Relaxed surfaces of AgInO2 (R-3m)

Miller indices refer to the conventional cell with roughly a = 3.3 Å, c = 18.9 Å. A slab's termination, or an adsorbate's site, needn't be the most stable one. Unless it was free, the lattice is the bulk crystal's, which may come from another functional.

A (01-12) slab (6 Ag, 6 In and 12 O atoms), relaxed in r2SCAN:
24
Lattice="3.2841 0 0 0 6.5956 0 0 0 29.2185" pbc="T T F"
O 0 2.999 7.246
In 1.642 1.874 7.869
Ag 0 4.98 7.903
O 0 0.45 8.325
O 1.642 2.155 9.998
In 0 0.837 10.512
Ag 1.642 4.147 10.583
O 1.642 6.151 11.115
O 0 1.328 12.649
Ag 0 3.326 13.244
In 1.642 0.039 13.251
O 0 5.324 13.839
O 1.642 0.508 15.379
Ag 1.642 2.507 15.974
In 0 5.794 15.968
O 1.642 4.505 16.57
O 0 6.277 18.103
Ag 0 1.685 18.636
In 1.642 4.995 18.706
O 0 3.677 19.22
O 1.642 5.382 20.894
Ag 1.642 0.852 21.316
In 0 3.959 21.349
O 1.642 2.834 21.972

A (01-15) slab (14 Ag, 14 In and 28 O atoms), relaxed in r2SCAN:
56
Lattice="6.5682 0 0 1.642 7.8979 0 0 0 30.3242" pbc="T T F"
Ag 1.651 7.535 7.948
O 6.566 4.485 8.215
O 3.278 4.567 8.2
O 3.281 1.811 8.424
O 6.565 1.753 8.415
In 1.661 3.214 8.466
In 4.9 3.21 8.45
Ag 3.327 6.098 9.555
Ag 6.533 6.062 9.556
In 3.285 1.35 10.531
In 6.566 1.392 10.614
O 1.635 2.795 10.587
O 4.931 2.798 10.579
O 3.279 7.826 10.711
O 6.574 7.815 10.699
Ag 1.639 4.449 11.838
Ag 4.927 4.452 11.826
O 3.287 1.104 12.733
O 6.566 1.101 12.773
In 3.288 7.59 12.889
In 6.564 7.588 12.888
O 1.642 6.162 13.01
O 4.926 6.157 13.007
Ag 3.287 2.769 14
Ag 6.565 2.769 14.027
O 3.286 7.304 15.052
O 6.566 7.31 15.057
In 1.642 5.872 15.162
In 4.926 5.872 15.162
O 3.286 4.435 15.267
O 6.566 4.44 15.272
Ag 1.645 1.078 16.298
Ag 4.923 1.078 16.324
O 1.642 5.582 17.314
O 4.926 5.587 17.317
In 3.288 4.157 17.437
In 6.564 4.154 17.436
O 1.644 2.746 17.551
O 4.924 2.743 17.591
Ag 1.645 7.295 18.487
Ag 4.925 7.292 18.499
O 3.278 3.93 19.625
O 6.573 3.918 19.614
O 3.28 1.048 19.745
O 6.575 1.051 19.737
In 1.645 2.455 19.71
In 4.925 2.497 19.793
Ag 6.525 5.646 20.77
Ag 3.319 5.683 20.768
In 3.31 0.637 21.874
In 6.549 0.632 21.859
O 4.93 2.036 21.9
O 1.645 2.094 21.909
O 6.575 7.178 22.124
O 3.286 7.26 22.109
Ag 1.634 4.21 22.376
